Relaxed surfaces of MgWO4 (P2/c)

Miller indices refer to the conventional cell with roughly a = 4.7 Å, b = 5.7 Å, c = 4.9 Å, beta = 90.3°. A slab's termination, or an adsorbate's site, needn't be the most stable one. Unless it was free, the lattice is the bulk crystal's, which may come from another functional.

A (010) slab (4 Mg, 16 O and 4 W atoms), relaxed in r2SCAN+U:
24
Lattice="4.6856 0 0 -0.05 4.93 0 0 0 24.7036" pbc="T T F"
O 1.185 2.813 7.349
O 3.426 4.582 7.349
Mg -0.013 1.232 7.884
W 2.305 3.697 8.41
O 1.31 0.273 8.916
O 3.351 2.192 8.916
O 1.295 2.754 10.107
O 3.315 4.641 10.107
W 2.33 1.232 10.564
Mg -0.038 3.697 11.366
O 1.137 0.483 11.667
O 3.524 1.982 11.667
O 1.112 2.948 13.037
O 3.499 4.447 13.037
Mg -0.013 1.232 13.338
W 2.305 3.697 14.14
O 1.32 0.289 14.596
O 3.34 2.176 14.596
O 1.285 2.738 15.787
O 3.326 4.657 15.787
W 2.33 1.232 16.293
Mg -0.038 3.697 16.82
O 1.21 0.348 17.354
O 3.451 2.117 17.354
